Relaxed point defects in Mg3CuAlTe5 (C222)

Each is one defect in a periodic cell, named by the atoms that it adds and removes. Nearby atoms may have rearranged, and its site needn't be the most stable one. Unless it was free, the lattice is the bulk crystal's, which may come from another functional.

Ni in place of one Cu atom (Al8Cu7Mg24NiTe40, charge +1, atomic moments summing to 1.7 μB), relaxed in r2SCAN+rVV10:
80
Lattice="0 12.4745 0 0 6.2373 -12.4652 -15.7888 3.1186 6.2326" pbc="T T T"
Te -1.664 10.926 -10.908
Te -1.691 17.162 -10.916
Al -6.437 9.396 -9.361
Mg -3.343 12.484 -9.355
Al -6.442 15.608 -9.354
Mg -0.013 15.594 -9.358
Mg -3.357 6.243 -9.349
Te -1.664 7.782 -7.798
Te -10.699 10.949 -7.813
Te -5.015 10.926 -7.761
Te -1.677 14.032 -7.783
Te -10.754 17.146 -7.752
Te -5.051 17.186 -7.755
Te -7.901 7.84 -7.714
Te -7.875 14.049 -7.745
Cu -6.484 6.257 -6.225
Ni -9.43 9.353 -6.232
Mg -3.307 9.355 -6.237
Mg -12.457 12.47 -6.22
Cu -6.479 12.454 -6.238
Mg -15.773 15.59 -6.236
Cu -9.314 15.592 -6.234
Mg -3.349 15.595 -6.235
Mg -12.461 18.714 -6.245
Te -7.905 10.876 -4.755
Te -1.675 4.676 -4.683
Te -5.018 7.787 -4.71
Te -14.102 10.893 -4.677
Te -1.665 10.925 -4.672
Te -10.755 14.043 -4.712
Te -5.047 14.004 -4.714
Te -7.883 17.137 -4.72
Te -14.103 17.157 -4.678
Te -10.705 7.759 -4.65
Mg -0.011 3.113 -3.11
Al -9.272 6.182 -3.054
Mg -3.345 6.227 -3.118
Al -6.442 9.317 -3.113
Mg -12.43 9.37 -3.097
Mg -15.779 12.475 -3.118
Al -9.361 12.478 -3.123
Mg -3.358 12.466 -3.122
Mg -12.435 15.594 -3.124
Al -6.442 15.579 -3.117
Te -1.689 1.544 -1.554
Te -14.105 7.797 -1.573
Te -1.664 7.781 -1.563
Te -14.111 14.053 -1.561
Te -5.022 4.67 -1.537
Te -7.883 7.801 -1.482
Te -10.753 10.916 -1.523
Te -5.052 10.917 -1.547
Te -7.892 14.015 -1.528
Te -10.76 17.132 -1.52
Mg -3.33 3.118 0.014
Mg -12.463 6.236 0
Cu -6.435 6.239 -0.009
Mg -15.785 9.345 -0.006
Cu -9.319 9.372 0.009
Mg -3.331 9.351 -0.021
Mg -12.477 12.477 0
Cu -6.465 12.473 -0.005
Mg -0.01 12.474 0.001
Mg -15.785 15.602 0.006
Cu -9.315 15.577 -0.009
Te -5.051 1.552 1.54
Te -7.879 4.677 1.476
Te -10.76 7.814 1.521
Te -5.027 7.8 1.531
Te -7.894 10.935 1.524
Te -10.751 14.037 1.522
Te -14.11 10.894 1.559
Te -14.102 17.147 1.574
Al -9.267 6.292 3.054
Mg -12.433 9.356 3.124
Mg -15.778 12.471 3.115
Al -9.36 12.473 3.122
Mg -12.428 15.578 3.102
Te -14.099 7.786 4.674
Te -14.104 14.056 4.677

Ni in place of one Cu atom (Al8Cu7Mg24NiTe40, charge +3, atomic moments summing to 1.7 μB), loosely relaxed in r2SCAN+rVV10:
80
Lattice="0 12.4745 0 0 6.2373 -12.4652 -15.7888 3.1186 6.2326" pbc="T T T"
Te -1.671 10.922 -10.913
Te -1.69 17.155 -10.917
Mg -3.337 6.232 -9.351
Al -6.441 9.371 -9.353
Mg -3.323 12.481 -9.356
Mg -0.012 15.592 -9.354
Al -6.441 15.601 -9.349
Te -1.673 7.784 -7.797
Te -10.703 10.95 -7.83
Te -5.04 10.939 -7.776
Te -1.681 14.032 -7.785
Te -10.737 17.151 -7.76
Te -5.054 17.175 -7.764
Te -7.894 7.851 -7.689
Te -7.896 14.034 -7.748
Cu -6.471 6.249 -6.229
Ni -9.44 9.367 -6.244
Mg -3.308 9.356 -6.236
Mg -12.464 12.466 -6.224
Cu -6.474 12.462 -6.241
Mg -15.771 15.591 -6.233
Cu -9.311 15.595 -6.236
Mg -3.335 15.593 -6.236
Mg -12.462 18.73 -6.229
Te -7.894 10.853 -4.77
Te -1.678 4.671 -4.682
Te -5.035 7.774 -4.701
Te -14.096 10.898 -4.674
Te -1.671 10.919 -4.672
Te -10.729 14.041 -4.7
Te -5.049 14.007 -4.709
Te -14.096 17.164 -4.678
Te -7.892 17.154 -4.724
Te -10.683 7.777 -4.646
Mg -0.01 3.112 -3.109
Al -9.284 6.199 -3.06
Mg -3.323 6.226 -3.12
Al -6.431 9.335 -3.12
Mg -12.447 9.362 -3.1
Al -9.35 12.443 -3.135
Mg -15.781 12.475 -3.119
Mg -3.335 12.47 -3.119
Mg -12.452 15.594 -3.123
Al -6.443 15.579 -3.127
Te -1.693 1.552 -1.55
Te -14.097 7.79 -1.571
Te -1.674 7.781 -1.555
Te -14.108 14.052 -1.56
Te -5.048 4.682 -1.548
Te -7.875 7.809 -1.49
Te -10.742 10.911 -1.522
Te -5.061 10.929 -1.54
Te -7.905 14.017 -1.532
Te -10.742 17.133 -1.53
Mg -3.329 3.121 0.012
Mg -12.462 6.237 0.005
Cu -6.439 6.24 -0.009
Mg -15.783 9.338 -0.005
Cu -9.308 9.369 0.002
Mg -3.326 9.352 -0.016
Mg -12.488 12.478 0.006
Cu -6.477 12.475 -0.005
Mg -0.01 12.474 0.004
Mg -15.785 15.606 0.007
Cu -9.31 15.582 -0.009
Te -5.062 1.544 1.534
Te -7.874 4.673 1.48
Te -10.74 7.824 1.525
Te -5.046 7.791 1.534
Te -7.904 10.934 1.528
Te -10.738 14.043 1.528
Te -14.106 10.893 1.562
Te -14.098 17.155 1.569
Al -9.288 6.274 3.054
Mg -12.45 9.347 3.126
Mg -15.782 12.465 3.12
Al -9.348 12.501 3.137
Mg -12.455 15.582 3.102
Te -14.097 7.784 4.678
Te -14.104 14.048 4.678

Ni in place of one Cu atom (Al8Cu7Mg24NiTe40, atomic moments summing to 0.9 μB), relaxed in r2SCAN+rVV10:
80
Lattice="0 12.4745 0 0 6.2373 -12.4652 -15.7888 3.1186 6.2326" pbc="T T T"
Te -1.667 10.925 -10.905
Te -1.682 17.164 -10.916
Mg -3.363 6.24 -9.351
Al -6.445 15.6 -9.353
Mg -0.005 15.594 -9.357
Al -6.477 9.357 -9.346
Mg -3.361 12.467 -9.342
Te -1.668 7.785 -7.798
Te -10.691 10.915 -7.764
Te -5.043 10.912 -7.758
Te -1.677 14.028 -7.787
Te -10.755 17.141 -7.767
Te -5.043 17.176 -7.759
Te -7.94 7.799 -7.743
Te -7.883 14.044 -7.748
Cu -6.496 6.255 -6.235
Mg -15.781 9.355 -6.233
Ni -9.315 9.353 -6.231
Mg -3.327 9.354 -6.237
Mg -12.425 12.458 -6.233
Cu -6.494 12.453 -6.227
Mg -15.775 15.59 -6.235
Cu -9.319 15.592 -6.234
Mg -3.348 15.595 -6.236
Mg -12.429 18.727 -6.232
Te -1.675 4.681 -4.68
Te -10.696 7.793 -4.7
Te -5.041 7.797 -4.712
Te -14.091 10.893 -4.675
Te -7.944 10.912 -4.722
Te -1.669 10.92 -4.674
Te -10.755 14.048 -4.696
Te -5.042 14.013 -4.711
Te -7.889 17.14 -4.716
Te -14.105 17.159 -4.685
Mg -0.004 3.114 -3.11
Al -9.314 6.215 -3.096
Mg -3.361 6.243 -3.129
Mg -12.389 9.349 -3.124
Al -6.476 9.354 -3.128
Mg -15.774 12.468 -3.124
Al -9.333 12.497 -3.099
Mg -3.363 12.47 -3.123
Mg -12.43 15.602 -3.121
Al -6.444 15.588 -3.118
Te -1.682 1.542 -1.553
Te -14.103 7.807 -1.576
Te -1.667 7.783 -1.565
Te -14.116 14.053 -1.563
Te -5.017 4.68 -1.536
Te -7.887 7.793 -1.503
Te -10.755 10.923 -1.523
Te -5.041 10.915 -1.546
Te -7.886 14.048 -1.502
Te -10.761 17.142 -1.521
Mg -3.332 3.116 0.011
Mg -12.465 6.237 -0.001
Cu -6.447 6.238 -0.006
Mg -15.784 9.346 -0.009
Cu -9.324 9.354 -0.007
Mg -3.332 9.355 -0.017
Mg -12.473 12.476 -0.002
Cu -6.461 12.474 -0.007
Mg -15.784 15.601 0.008
Cu -9.325 15.593 0.009
Te -5.043 1.556 1.538
Te -7.887 4.686 1.498
Te -10.762 7.805 1.522
Te -5.021 7.795 1.532
Te -7.887 10.906 1.498
Te -10.756 14.024 1.523
Te -14.115 10.895 1.559
Te -14.1 17.139 1.577
Al -9.312 6.26 3.096
Mg -12.43 9.349 3.12
Mg -15.775 12.478 3.12
Al -9.332 12.453 3.1
Mg -12.388 15.598 3.126
Te -14.101 7.787 4.682
Te -14.094 14.054 4.673

Ni in place of one Cu atom (Al18Cu17Mg54NiTe90, charge -1), relaxed in r2SCAN+rVV10:
180
Lattice="15.7888 9.3559 0 15.7888 -9.3559 0 0 0 -18.6978" pbc="T T T"
Cu 22.26 -3.127 -18.693
Ni 6.466 -0.006 -18.694
Cu 9.305 3.103 -18.679
Mg 15.794 3.124 -18.694
Cu 22.259 3.126 -18.691
Mg 12.458 6.233 -18.694
Mg 19.155 6.271 -18.674
Te 7.849 1.492 -17.276
Te 7.899 -4.668 -17.186
Te 20.828 -4.688 -17.167
Te 10.756 -1.566 -17.167
Te 23.687 -1.562 -17.185
Te 5.075 -1.495 -17.223
Te 20.822 1.564 -17.164
Te 26.544 1.559 -17.165
Te 10.753 4.674 -17.169
Te 17.478 -7.805 -17.139
Te 14.122 -4.669 -17.133
Te 17.471 -1.577 -17.135
Te 14.12 1.569 -17.141
Te 17.469 4.672 -17.144
Te 14.121 7.812 -17.142
Mg 15.808 -6.246 -15.593
Al 6.422 -3.08 -15.616
Mg 12.419 -3.111 -15.591
Mg 19.172 -3.136 -15.591
Al 25.122 -3.126 -15.578
Mg 3.403 -0.014 -15.61
Al 9.302 0.026 -15.623
Mg 15.792 -0.002 -15.585
Al 22.25 -0.001 -15.582
Mg 28.216 0.002 -15.586
Al 6.505 3.074 -15.622
Mg 12.418 3.116 -15.586
Mg 19.156 3.128 -15.581
Al 25.109 3.13 -15.589
Mg 15.799 6.241 -15.584
Te 14.122 -7.805 -14.028
Te 10.761 -4.676 -13.999
Te 17.468 -4.667 -14.023
Te 7.897 -1.557 -13.994
Te 14.12 -1.572 -14.024
Te 20.823 -1.564 -13.995
Te 26.549 -1.552 -13.998
Te 5.036 1.56 -14.001
Te 10.763 1.561 -14.002
Te 17.465 1.57 -14.024
Te 23.683 1.561 -13.975
Te 7.896 4.678 -13.977
Te 14.117 4.668 -14.031
Te 20.821 4.677 -13.997
Te 17.468 7.819 -14.03
Mg 12.459 -6.237 -12.471
Mg 19.133 -6.246 -12.477
Cu 9.315 -3.116 -12.481
Mg 15.795 -3.121 -12.469
Cu 22.263 -3.12 -12.465
Mg 0.007 -0.001 -12.47
Cu 6.473 0 -12.476
Mg 12.453 0.003 -12.474
Mg 19.124 0 -12.467
Cu 25.109 0 -12.467
Cu 9.327 3.117 -12.473
Mg 15.788 3.12 -12.467
Cu 22.254 3.123 -12.467
Mg 12.459 6.235 -12.467
Mg 19.121 6.241 -12.474
Te 7.895 -4.673 -10.956
Te 23.687 -1.56 -10.951
Te 7.898 1.559 -10.958
Te 17.468 -7.809 -10.906
Te 14.118 -4.667 -10.906
Te 20.825 -4.676 -10.934
Te 5.036 -1.554 -10.937
Te 10.753 -1.564 -10.939
Te 17.466 -1.571 -10.904
Te 14.115 1.57 -10.905
Te 20.823 1.563 -10.932
Te 26.546 1.556 -10.933
Te 10.758 4.673 -10.932
Te 17.464 4.667 -10.905
Te 14.119 7.808 -10.905
Mg 15.794 -6.24 -9.351
Mg 12.422 -3.115 -9.352
Al 25.118 3.123 -9.35
Al 6.461 -3.113 -9.346
Mg 19.162 -3.121 -9.348
Al 25.118 -3.125 -9.345
Mg 3.374 0.001 -9.345
Al 9.329 0 -9.347
Mg 15.791 0.001 -9.348
Al 22.251 0 -9.346
Mg 28.213 -0.001 -9.349
Al 6.461 3.112 -9.346
Mg 12.42 3.116 -9.343
Mg 19.161 3.125 -9.345
Mg 15.794 6.238 -9.344
Te 14.118 -7.809 -7.791
Te 10.758 -4.673 -7.765
Te 17.465 -4.666 -7.792
Te 14.115 -1.569 -7.791
Te 20.826 -1.564 -7.759
Te 26.546 -1.557 -7.763
Te 5.04 1.552 -7.754
Te 10.752 1.565 -7.755
Te 17.466 1.574 -7.791
Te 14.117 4.666 -7.789
Te 20.827 4.676 -7.757
Te 17.468 7.807 -7.787
Te 7.897 -1.558 -7.736
Te 23.684 1.561 -7.743
Te 7.894 4.674 -7.737
Mg 12.459 -6.236 -6.23
Mg 19.122 -6.239 -6.224
Cu 9.326 -3.118 -6.225
Mg 15.79 -3.119 -6.23
Cu 22.253 -3.125 -6.221
Mg 0.007 0.001 -6.225
Cu 6.472 -0.004 -6.21
Mg 12.452 -0.003 -6.221
Mg 19.124 0.002 -6.229
Cu 25.108 -0.001 -6.232
Cu 9.314 3.115 -6.213
Mg 15.794 3.122 -6.224
Cu 22.263 3.119 -6.222
Mg 12.458 6.236 -6.225
Mg 19.135 6.248 -6.215
Te 17.469 -7.818 -4.667
Te 7.896 -4.677 -4.715
Te 14.118 -4.667 -4.667
Te 20.818 -4.679 -4.693
Te 5.034 -1.56 -4.687
Te 10.761 -1.563 -4.694
Te 17.464 -1.569 -4.673
Te 23.684 -1.56 -4.719
Te 7.898 1.555 -4.7
Te 14.118 1.573 -4.67
Te 20.82 1.564 -4.696
Te 26.55 1.551 -4.701
Te 10.76 4.675 -4.695
Te 17.468 4.667 -4.67
Te 14.121 7.805 -4.669
Mg 15.799 -6.24 -3.113
Al 6.504 -3.076 -3.069
Mg 12.42 -3.116 -3.111
Mg 19.157 -3.124 -3.114
Al 25.108 -3.132 -3.106
Mg 3.405 0.022 -3.083
Al 9.302 -0.029 -3.071
Mg 15.792 0.002 -3.11
Al 22.25 0.002 -3.111
Mg 28.215 -0.003 -3.111
Al 6.424 3.079 -3.077
Mg 12.417 3.11 -3.101
Mg 19.171 3.138 -3.101
Al 25.123 3.124 -3.119
Mg 15.807 6.246 -3.103
Te 14.12 -7.811 -1.556
Te 17.468 -4.67 -1.554
Te 14.12 -1.568 -1.554
Te 17.469 1.577 -1.56
Te 14.121 4.669 -1.562
Te 17.476 7.809 -1.56
Te 10.754 -4.675 -1.529
Te 20.825 -1.564 -1.527
Te 26.544 -1.559 -1.531
Te 5.079 1.496 -1.468
Te 10.755 1.565 -1.527
Te 23.685 1.565 -1.51
Te 7.896 4.669 -1.507
Te 20.828 4.686 -1.525
Te 7.85 -1.495 -1.418
Mg 19.157 -6.265 -0.025
Mg 12.459 -6.233 -0.002
Cu 9.308 -3.105 -0.019
Mg 15.795 -3.123 -0.001
Mg 0.024 0.001 0.001
Mg 12.443 0 0.002
Mg 19.122 0.001 0.001
Cu 25.11 0.001 -0.001
